Relaxed point defects in In4As3P (Pmm2)

Each is one defect in a periodic cell, named by the atoms that it adds and removes. Nearby atoms may have rearranged, and its site needn't be the most stable one. Unless it was free, the lattice is the bulk crystal's, which may come from another functional.

One interstitial Ca atom (As24CaIn32P8), relaxed in r2SCAN+rVV10 with the lattice free:
65
Lattice="0 0 12.1359 8.5807 8.5911 -6.0679 -8.5807 8.5911 6.0679" pbc="T T T"
As 4.3 6.41 -1.51
As 4.3 10.766 -1.51
In 4.245 4.249 0.007
In 4.301 8.588 -0.023
In 8.577 8.588 -0.023
In 4.245 12.927 0.007
In -0.012 4.258 0.102
In -0.012 12.918 0.102
P -2.142 4.273 1.543
P 2.156 4.287 1.519
As -2.142 8.588 1.524
As 2.166 8.588 1.502
As 6.439 8.588 1.549
P -2.142 12.903 1.543
P 2.156 12.889 1.519
In -2.142 2.182 3.014
In -2.142 6.39 3
In 2.188 6.405 2.987
In -2.142 10.786 3
In 2.188 10.771 2.987
In -2.142 14.994 3.014
In 2.184 2.258 3.089
In 2.184 14.918 3.089
As -4.317 6.437 4.501
As 0.033 6.437 4.501
Ca 6.439 8.588 4.523
As -4.317 10.739 4.501
As 0.033 10.739 4.501
As -0.003 2.175 4.558
As 4.327 6.448 4.563
As 4.327 10.728 4.563
As -0.003 15.001 4.558
In -4.24 8.588 6.013
In -0.043 8.588 6.013
In 0.053 4.336 6.075
In 0.053 12.84 6.075
In 4.309 4.327 6.17
In 4.309 12.85 6.17
In -8.261 8.588 6.287
In 3.978 8.588 6.287
P -2.142 4.52 7.423
P -2.142 12.656 7.423
P 2.141 4.297 7.587
As -2.142 8.588 7.585
As 6.439 8.588 7.551
P 2.141 12.879 7.587
As -6.191 8.588 7.787
As 1.907 8.588 7.787
In -2.142 2.49 8.866
In -2.142 14.686 8.866
In 2.11 2.18 9.055
In -2.142 6.447 9.108
In -2.142 10.729 9.108
In 2.11 14.996 9.055
In 2.113 6.327 9.157
In 2.113 10.849 9.157
As -0.029 2.136 10.631
As -0.029 15.04 10.631
As -4.257 6.381 10.676
As -0.026 6.381 10.676
As -4.257 10.795 10.676
As -0.026 10.795 10.676
In -4.287 8.588 12.129
In 0.003 8.588 12.129
As -6.45 8.588 13.638
